Relaxed structures: amorphous Nb45Hf44Ta11 oxide

A learned potential made each cell by melting and quenching, and DFT then relaxed it at 0 K.

A cell of the glass, with its volume free (Hf13Nb14O71Ta4), relaxed in r2SCAN+rVV10:
102
Lattice="10.9136 0 0 0 10.9136 0 0 0 10.9136" pbc="T T T"
Hf 0.247 3.479 0.041
O 2.349 3.414 0.143
O 10.449 1.694 0.163
O 5.021 10.01 0.152
O 0.723 7.574 0.31
Hf 2.799 7.333 0.392
Nb 3.027 10.615 0.416
Hf 5.682 5.124 0.539
O 7.614 4.228 0.771
O 6.855 6.876 0.752
Nb 5.512 8.38 1.123
O 1.175 10.249 1.218
O 4.326 6.313 1.335
Ta 3.608 2.464 1.359
O 9.209 6.718 1.35
O 9.617 10.459 1.512
O 5.227 3.385 1.627
O 7.242 9.186 1.64
O 3.563 8.843 1.699
O 7.686 1.734 1.798
Ta 0.185 6.159 1.84
O 0.421 4.31 1.876
O 3.289 0.714 2.085
O 1.988 6.692 2.334
Nb 7.913 0.025 2.396
Nb 7.52 3.573 2.699
Hf 7.78 7.292 2.723
O 2.606 3.072 2.892
O 6.95 5.338 2.874
O 5.557 7.905 3.033
O 5.973 0.177 3.066
Nb 0.037 9.995 3.054
O 9.229 3.572 3.294
O 9.274 8.648 3.339
O 1.523 9.006 3.384
O 10.262 6.076 3.554
Hf 3.226 7.994 3.63
O 0.392 0.744 3.697
O 8.675 0.14 4.05
O 6.701 2.91 4.391
Nb 5.307 0.071 4.746
Nb 2.463 2.613 4.724
O 7.563 7.27 4.745
O 4.072 1.497 4.776
Ta 10.244 4.557 4.793
O 4.22 9.414 4.798
O 0.472 2.957 4.935
O 4.103 6.586 4.958
O 10.698 9.727 5.132
O 1.107 5.476 5.186
O 6.674 9.614 5.21
O 8.492 5.021 5.261
Hf 8.663 9.034 5.32
O 2.149 7.875 5.548
O 3.111 4.062 5.582
Hf 5.771 7.836 5.674
Hf 10.694 0.878 5.761
O 1.844 1.197 5.942
O 9.073 2.401 6.01
Nb 2.599 5.983 6.095
O 6.452 0.913 6.244
Nb 7.149 2.652 6.178
O 9.876 7.544 6.231
O 6.173 6.017 6.739
Hf 0.631 8.531 6.702
O 9.005 10.592 6.7
O 10.248 4.668 6.89
Hf 8.372 6.27 6.872
O 7.519 8.148 7.023
O 5.543 3.179 7.225
O 0.726 10.427 7.273
O 4.666 8.113 7.421
O 7.752 4.219 7.558
O 1.338 6.647 7.582
O 3.695 5.297 7.734
O 10.886 1.845 7.764
Hf 2.078 0.805 7.983
Nb 9.665 3.249 7.992
Nb 5.713 4.8 8.079
O 3.645 10.554 8.076
O 8.008 1.801 8.249
O 2.928 2.647 8.157
Ta 7.913 10.864 8.202
O 6.271 10.072 8.713
O 9.367 6.422 8.819
O 0.187 8.521 8.869
Nb 4.621 9.164 8.919
O 0.842 4.033 9.028
Nb 2.767 4.163 9.131
Nb 0.388 6.771 9.315
O 6.747 5.52 9.555
O 9.03 10.393 9.57
O 9.315 3.768 9.76
O 1.604 0.409 9.918
O 4.625 4.288 9.867
O 2.241 6.027 9.891
O 2.824 9.041 10.083
O 4.796 7.636 10.247
Hf 8.536 5.659 10.593
O 3.834 1.339 10.708
Hf 10.71 10.751 10.687
O 10.625 5.499 10.822

A cell of the glass, with its volume free (Hf14Nb13O68Ta3), relaxed in r2SCAN+rVV10:
98
Lattice="10.8549 0 0 0 10.8549 0 0 0 10.8549" pbc="T T T"
O 9.945 5.505 0.036
Nb 10.54 3.425 0.603
O 4.049 4.345 0.631
Nb 7.761 1.287 0.657
O 1.974 7.963 0.789
O 3.899 1.659 0.889
O 7.643 7.956 0.861
O 0.098 10.348 0.858
Hf 0.531 6.588 1.109
O 0.836 2.159 1.323
O 8.787 3.092 1.443
O 5.241 10.112 1.414
O 8.195 10.681 1.583
O 3.836 6.557 1.776
Hf 3.657 8.7 1.812
O 0.337 4.634 2
O 6.658 2.041 2.121
Nb 0.617 0.428 2.294
O 6.197 4.653 2.268
O 2.444 10.495 2.438
Hf 4.888 1.059 2.535
Nb 4.301 4.856 2.462
Hf 7.072 9.141 2.508
O 8.666 5.423 2.737
Ta 7.744 3.841 2.949
O 0.015 7.086 3.006
O 10.029 1.196 3.223
O 4.152 2.88 3.201
O 5.357 8.282 3.204
O 2.611 4.766 3.449
O 8.511 8.667 3.66
O 0.358 9.867 3.735
Hf 10.457 5.196 3.848
O 2.911 8.311 3.757
O 6.37 10.761 3.789
O 3.966 0.37 4.201
O 9.242 3.607 4.272
O 5.088 5.764 4.275
Nb 2.591 3.098 4.427
O 1.537 1.335 4.478
Hf 2.277 10.06 4.548
Hf 10.198 8.346 4.557
O 6.803 3.598 4.802
O 0.749 3.715 4.766
Hf 10.343 2.067 5.006
Hf 4.488 7.628 5.019
O 7.944 6.193 5.282
Ta 5.418 10.584 5.445
O 10.541 6.439 5.46
O 8.418 1.596 5.561
Nb 6.412 5.311 5.739
O 5.204 1.617 5.893
O 3.412 3.609 5.905
O 6.214 8.802 5.878
O 1.037 8.97 5.939
O 3.794 9.484 5.926
O 2.839 6.737 6.07
Nb 6.936 2.204 6.441
O 9.075 8.495 6.367
O 5.153 6.428 6.668
O 6.76 0.2 6.875
O 10.649 1.804 7.013
Hf 9.209 6.512 7.031
O 5.672 3.919 7.119
Nb 1.77 7.796 7.239
O 1.603 4.581 7.314
Hf 3.708 4.994 7.431
O 7.476 5.514 7.52
Hf 7.551 9.303 7.49
O 7.717 2.777 8.088
O 9.888 4.943 8.121
O 0.256 7.05 8.077
O 8.911 10.641 8.321
O 2.255 8.989 8.536
O 2.749 6.393 8.647
Nb 10.085 1.153 8.653
O 8.364 7.687 8.738
Nb 0.776 5.069 8.804
O 5.942 9.222 8.79
Nb 6.733 4.4 8.926
O 3.306 3.53 8.951
O 0.67 0.236 9.236
O 4.362 0.784 9.185
O 5.08 5.395 9.158
O 0.342 3.313 9.685
Nb 4.273 2.444 10.107
Nb 4.989 10.026 10.145
O 6.088 2.959 10.157
O 7.572 5.427 10.209
Hf 1.306 9.437 10.293
O 6.575 0.374 10.44
O 9.314 1.796 10.398
Hf 3.696 6.193 10.5
Ta 8.662 7.041 10.487
O 1.69 5.509 10.65
O 10.409 7.941 10.72
O 4.568 8.058 10.758
O 3.093 10.06 10.84

A cell of the glass, with its volume free (Hf13Nb15O71Ta3), relaxed in r2SCAN+rVV10:
102
Lattice="11.023 0 0 0 11.023 0 0 0 11.023" pbc="T T T"
O 4.406 0.227 0.083
O 9.33 2.685 0.253
O 9.138 5.231 0.448
O 7.426 1.166 0.502
O 1.531 3.412 0.512
O 4.653 6.417 0.465
O 10.145 0.125 0.682
O 5.062 8.924 0.748
O 1.83 0.759 0.926
Nb 3.76 1.973 0.919
O 4.72 3.586 0.945
Nb 10.844 4.014 0.887
Nb 2.382 6.328 0.86
O 0.574 5.939 1.058
O 9.378 8.149 1.329
Hf 6.171 10.661 1.283
O 6.925 6.466 1.456
Ta 8.985 1.315 1.741
O 2.6 7.985 1.73
O 5.283 1.347 2.071
O 10.84 2.378 2.146
Hf 5.128 5.267 2.072
Hf 8.896 6.327 2.052
O 3.11 5.293 2.241
O 8.053 10.572 2.225
O 0.6 9.771 2.427
Nb 9.823 9.576 2.613
O 2.952 1.992 2.683
O 10.134 4.675 2.67
Hf 1.175 0.663 3.044
O 8.405 2.614 2.99
Hf 3.898 8.746 2.979
O 5.457 10.062 3.089
O 2.938 10.504 3.188
O 10.049 0.458 3.301
O 6.32 4.18 3.358
O 4.755 6.853 3.514
Hf 4.335 0.83 3.817
Nb 10.003 3.128 3.973
O 8.309 6.115 3.98
O 9.651 8.617 4.166
O 0.615 2.319 4.488
O 3.031 8.286 4.832
O 5.852 1.736 4.883
O 4.364 4.507 5.041
Nb 5.965 3.613 5.062
Nb 3.602 6.329 5.083
O 1.329 11.015 5.066
O 10.161 4.56 5.193
O 1.891 5.669 5.15
O 3.192 1.967 5.256
O 8.838 2.356 5.485
O 9.163 10.433 5.72
O 4.349 10.603 5.652
Nb 8.63 5.845 5.776
O 10.511 6.968 5.834
O 7.186 4.641 6.11
Nb 1.625 1.745 6.219
Nb 9.704 8.686 6.196
Hf 2.462 9.752 6.219
O 8.128 7.563 6.373
Hf 0.565 5.34 6.615
Nb 9.038 0.996 6.71
O 4.225 6.609 6.751
O 7.012 0.386 6.884
Nb 5.268 0.697 6.946
O 10.816 1.103 6.961
O 0.457 9.091 7.039
O 5.264 2.701 7.175
O 1.111 3.428 7.221
O 2.477 0.505 7.321
O 9.643 5.294 7.494
O 2.962 8.728 7.926
O 1.497 6.462 8.007
O 3.27 4.319 8.086
O 8.795 9.252 8.1
O 4.867 10.75 8.462
O 8.712 1.273 8.665
Hf 3.591 6.436 8.721
Nb 4.833 3.526 8.887
Hf 1.079 8.365 8.909
O 5.357 5.25 9.193
O 7.886 4.023 9.278
O 5.102 7.897 9.33
Hf 1.713 3.599 9.372
Hf 9.245 5.51 9.448
O 10.298 7.315 9.433
O 0.696 1.762 9.519
O 6.019 2.166 9.646
O 7.806 7.039 9.845
Nb 8.96 8.761 9.815
Hf 3.94 9.609 9.838
O 2.022 10.175 9.768
Nb 7.874 2.303 9.924
O 3.425 2.529 9.927
O 10.906 4.409 9.857
O 10.695 9.656 9.861
O 2.625 5.289 10.213
O 2.605 7.727 10.172
Ta 0.684 0.279 10.559
O 7.313 9.279 10.806
Ta 6.156 7.504 10.889

A cell of the glass, with its volume free (Hf14Nb13O68Ta3), relaxed in r2SCAN+rVV10:
98
Lattice="10.7534 0 0 0 10.7534 0 0 0 10.7534" pbc="T T T"
Hf 6.843 10.189 0.165
Nb 9.022 5.261 0.517
O 6.317 8.272 0.645
O 8.201 1.15 0.663
O 3.323 8.069 0.718
O 0.915 5.125 0.802
O 5.772 3.009 0.874
O 0.116 1.052 1.118
O 3.234 4.173 1.142
O 5.3 6.21 1.12
O 8.917 3.386 1.376
O 0.079 8.217 1.439
O 5.996 0.482 1.71
Nb 1.956 8.781 1.663
O 2.147 10.649 1.651
O 8.601 6.717 1.774
Nb 7.333 2.232 1.944
Hf 4.862 4.613 2.259
Hf 6.61 7.357 2.412
O 1.725 2.528 2.634
Hf 1.7 4.555 2.576
O 7.637 9.174 2.648
Nb 0.641 0.984 2.981
O 6.847 4.019 2.954
Hf 9.515 8.196 3.1
O 3.151 5.749 3.236
O 10.581 4.704 3.35
O 5.15 8.559 3.302
O 10.129 10.27 3.33
O 4.209 3.15 3.447
O 2.506 8.462 3.388
O 7.657 1.229 3.494
Hf 6.063 10.333 3.564
O 5.528 6.019 3.758
O 0.179 7.303 4.051
O 10.264 1.956 4.246
O 7.886 6.968 4.172
O 2.023 0.558 4.256
Hf 3.809 7.315 4.423
Nb 3.097 2.133 4.5
O 4.894 0.917 4.573
Nb 7.053 4.984 4.728
O 1.77 3.62 4.829
Hf 8.93 0.277 4.968
Ta 10.658 3.956 5.048
O 8.635 4.086 5.13
O 7.159 9.947 5.207
O 9.406 8.982 5.314
O 5.995 3.819 5.744
O 2.425 7.106 5.931
Hf 0.276 7.699 5.985
O 4.952 8.24 5.959
O 7.571 1.626 6.141
O 0.19 5.519 6.054
Hf 7.713 7.986 6.073
O 3.575 2.396 6.251
O 6.689 6.163 6.282
Hf 5.487 1.777 6.385
O 1.169 9.522 6.373
O 9.942 0.83 6.654
O 9.222 7.012 6.96
O 10.294 3.381 7.081
O 4.023 5.327 7.134
O 4.873 0.155 7.336
Nb 8.532 2.758 7.366
Nb 5.137 9.126 7.635
Hf 5.896 4.919 7.717
O 6.968 8.829 7.732
Nb 0.501 10.635 7.662
O 8.057 4.546 7.834
Nb 2.663 6.429 7.819
O 0.834 7.1 7.976
Hf 10.171 5.443 8.056
O 5.885 2.873 8.156
O 3.659 7.991 8.396
O 10.168 9.201 8.351
O 2.112 0.431 8.521
O 1.46 4.828 8.466
O 8.502 1.954 8.958
O 5.773 6.415 9.062
O 3.809 3.55 9.407
O 10.644 0.714 9.453
O 6.202 0.842 9.66
O 5.251 9.26 9.666
O 9.894 4.166 9.774
O 3.17 6.081 9.825
O 9.759 6.683 9.873
Nb 5.001 2.207 10.027
Nb 10.213 8.533 10.107
Ta 2.204 4.39 10.216
O 1.314 2.613 10.333
Nb 4.821 7.422 10.305
O 1.229 9.42 10.372
Ta 1.69 0.655 10.45
Hf 9.806 2.233 10.492
O 3.588 1.122 10.574
O 7.454 5.09 10.622
O 8.714 9.365 10.64

A cell of the glass, with its volume free (Hf13Nb14O71Ta4), relaxed in r2SCAN+rVV10:
102
Lattice="11.1374 0 0 0 11.1374 0 0 0 11.1374" pbc="T T T"
Nb 4.652 3.241 0.045
O 5.244 1.382 0.118
O 0.997 4.886 0.179
Ta 10.275 5.377 0.203
O 8.552 1.866 0.323
O 9.194 8.912 0.376
O 7.468 10.711 0.452
O 5.549 4.837 0.728
O 1.135 9.952 0.678
O 10.392 3.57 1.094
Hf 2.173 6.347 1.078
O 11.11 7.112 1.051
O 1.486 1.816 1.317
O 3.2 4.316 1.372
O 4.2 6.866 1.391
O 8.991 5.58 1.584
Nb 7.681 8.948 1.675
O 6.965 7.155 1.75
Hf 3.687 9.112 1.912
Nb 9.365 2.207 2.022
Hf 1.123 0.091 2.139
Hf 1.156 3.614 2.086
O 10.135 0.519 2.241
O 2.037 8.026 2.271
O 5.717 9.391 2.282
O 3.254 10.974 2.503
Nb 4.671 5.052 2.625
O 1.136 5.612 2.74
O 9.069 8.047 2.791
O 7.811 2.397 2.947
O 4.723 3.206 3.147
O 6.489 4.983 3.057
Hf 0.102 7.44 3.133
O 7.769 10.256 3.233
Ta 8.124 6.161 3.285
O 11.106 9.564 3.28
O 10.753 2.957 3.421
O 5.589 0.887 3.757
O 2.13 3.008 3.814
O 4.04 8.841 4.027
O 1.531 0.499 4.107
O 4.036 6.053 4.09
Nb 5.592 10.234 4.122
Nb 9.549 10.289 4.08
Hf 3.503 1.485 4.177
O 9.975 6.189 4.203
Hf 6.536 3.108 4.385
O 8.213 4.508 4.541
O 7.195 7.248 4.517
O 1.236 7.86 4.778
O 10.069 0.706 4.941
Hf 0.631 2.044 4.963
Nb 2.59 8.888 5.382
O 3.876 10.857 5.381
O 9.073 9.214 5.463
O 4.864 2.37 5.567
O 5.709 4.659 5.599
O 6.442 9.798 5.676
O 7.592 1.966 5.826
Hf 9.719 4.913 5.826
Nb 4.571 6.081 5.997
O 2.403 1.897 6.089
O 10.476 3.008 6.265
Hf 7.452 8.143 6.301
O 3.265 7.656 6.504
O 1.574 10.161 6.487
O 8.732 6.516 6.692
O 5.811 7.123 6.879
O 3.521 4.893 7.043
Nb 8.916 2.02 7.069
O 11.119 5.758 7.109
Nb 4.547 3.254 7.225
Hf 3.13 0.348 7.292
O 10.865 8.585 7.27
O 8.592 4.045 7.373
O 9.943 0.463 7.506
Nb 10.136 7.081 7.908
O 6.071 3.832 7.968
Nb 0.255 10.436 8.011
O 4.362 1.634 8.144
O 3.839 9.823 8.219
O 8.239 8.403 8.287
O 1.455 0.618 8.451
O 8.106 2.094 8.817
Nb 7.662 4.162 9.113
O 7.21 10.948 9.121
O 1.372 9.222 9.153
O 10.113 9.943 9.527
O 4.469 7.161 9.618
Ta 3.293 8.638 9.57
O 3.926 3.679 9.675
O 7.012 5.786 9.715
O 10.32 6.882 9.815
Ta 8.173 9.495 9.839
O 9.359 4.469 9.942
O 6.567 3.168 10.422
Nb 7.06 1.156 10.548
O 1.959 7.472 10.582
O 6.832 8.449 10.771
Hf 0.155 8.658 10.784
Hf 5.812 6.727 11.031
O 3.918 9.477 11.072

A cell of the glass, with its volume free (Hf14Nb13O68Ta3), relaxed in r2SCAN+rVV10:
98
Lattice="10.8391 0 0 0 10.8391 0 0 0 10.8391" pbc="T T T"
O 4.694 3.612 0.238
Nb 5.226 9.161 0.301
O 7.149 5.039 0.434
Nb 7.432 0.44 0.58
O 4.501 5.997 0.744
O 6.661 2.139 0.902
O 6.483 7.907 0.97
O 2.633 2.571 1.088
O 10.394 6.806 1.142
Ta 3.111 4.648 1.197
O 0.358 1.574 1.262
Hf 4.683 1.79 1.41
Hf 8.618 8.149 1.433
O 1.079 4.814 1.456
O 3.755 8.958 1.46
O 8.53 10.163 1.597
O 5.735 10.773 1.555
Nb 6.162 5.935 1.779
O 2.712 6.242 2.558
O 3.244 0.7 2.655
O 3.698 3.957 2.825
O 6.302 4.402 2.761
O 7.563 6.84 2.816
Ta 1.308 1.424 2.863
Hf 0.596 6.314 2.935
O 9.758 8.289 3.087
O 1.436 8.247 3.176
Hf 3.402 8.176 3.202
O 5.273 1.934 3.446
O 9.813 5.234 3.446
O 0.796 10.602 3.385
O 5.039 6.722 3.46
O 8.143 2.015 4.204
O 0.107 2.209 4.178
Hf 6.705 3.287 4.361
O 1.487 4.78 4.383
Hf 3.467 5.27 4.417
Ta 10.835 9.074 4.379
Nb 4.027 0.868 4.469
O 2.501 2.062 4.611
O 3.511 9.777 4.615
Nb 6.744 6.968 4.737
O 6.505 8.854 4.863
O 7.592 5.076 4.986
O 0.093 7.033 4.974
O 9.646 10.356 5.046
O 3.049 7.171 5.06
O 4.946 4.071 5.164
Nb 9.483 5.712 5.201
O 5.625 0.347 5.368
O 8.452 7.393 5.392
Hf 9.419 1.446 5.525
Hf 1.17 3.314 5.731
O 10.018 3.909 5.893
O 1.099 9.328 6.094
O 5.609 6.511 6.16
O 2.96 4.377 6.441
Hf 2.95 8.631 6.398
O 6.523 2.859 6.481
Nb 6.506 9.921 6.455
O 3.92 1.737 6.642
O 0.463 1.254 6.653
O 7.941 0.34 6.785
Nb 4.715 3.396 6.974
O 4.821 9.053 6.97
O 9.379 5.994 7.277
O 9.038 2.339 7.432
O 0.849 4.148 7.685
O 3.183 7.095 7.709
O 7.162 8.398 7.719
Nb 0.605 10.593 7.799
O 5.817 0.334 8.032
Hf 5.301 7.254 8.047
O 10.147 9.252 8.045
O 2.609 10.295 7.966
Nb 7.322 1.737 8.182
Hf 9.63 4.185 8.155
Hf 2.399 5.316 8.32
O 4.495 4.869 8.428
Hf 8.904 7.668 8.505
Nb 3.942 0.761 8.671
O 5.472 2.58 8.757
O 7.639 3.69 8.921
O 2.782 2.164 8.955
O 6.561 6.124 9.094
O 1.059 6.568 9.325
O 0.606 0.676 9.396
O 9.392 5.769 9.646
O 4.612 8.399 9.589
O 8.17 1.159 9.71
Nb 6.105 4.408 9.828
O 10.555 3.634 10.009
O 2.186 4.476 10.168
O 6.674 10.07 10.216
O 8.834 8.235 10.327
Hf 1.221 2.358 10.42
O 4.165 0.459 10.475
Nb 0.155 5.577 10.609
